Relaxed crystal structures

NbNi2Se3 (P21/m), relaxed in r2SCAN:
{"group": "P2_1/m", "cell": {"a": 7.111, "b": 3.578, "c": 9.924, "beta": 106.6}, "sites": [["Ni", "2e", 0.0558, 0.25, 0.4346], ["Ni", "2e", 0.5908, 0.25, 0.0891], ["Nb", "2e", 0.2213, 0.25, 0.7039], ["Se", "2e", 0.5745, 0.25, 0.8442], ["Se", "2e", 0.7238, 0.25, 0.4902], ["Se", "2e", 0.9432, 0.25, 0.1795]]}

NaNb6Se8 (I-42m), relaxed in r2SCAN:
{"group": "I-42m", "cell": {"a": 7.511, "c": 10.868}, "sites": [["Na", "2a", 0, 0, 0], ["Nb", "4c", 0, 0.5, 0], ["Nb", "8i", 0.2499, 0.2499, 0.2876], ["Se", "4d", 0, 0.5, 0.25], ["Se", "4e", 0, 0, 0.2596], ["Se", "8i", 0.2397, 0.2397, 0.531]]}

Nb2PdSe6 (C2/m), relaxed in r2SCAN:
{"group": "C2/m", "cell": {"a": 13.095, "b": 3.404, "c": 10.691, "beta": 118.13}, "sites": [["Pd", "2a", 0, 0, 0], ["Nb", "4i", 0.3211, 0, 0.7104], ["Se", "4i", 0.0106, 0, 0.2361], ["Se", "4i", 0.2128, 0, 0.1277], ["Se", "4i", 0.3363, 0, 0.4621]]}

TlNbSe2 (P-6m2), relaxed in r2SCAN:
{"group": "P-6m2", "cell": {"a": 3.48, "c": 9.604}, "sites": [["Tl", "1c", "1/3", "2/3", 0], ["Nb", "1b", 0, 0, 0.5], ["Se", "2h", "1/3", "2/3", 0.3282]]}
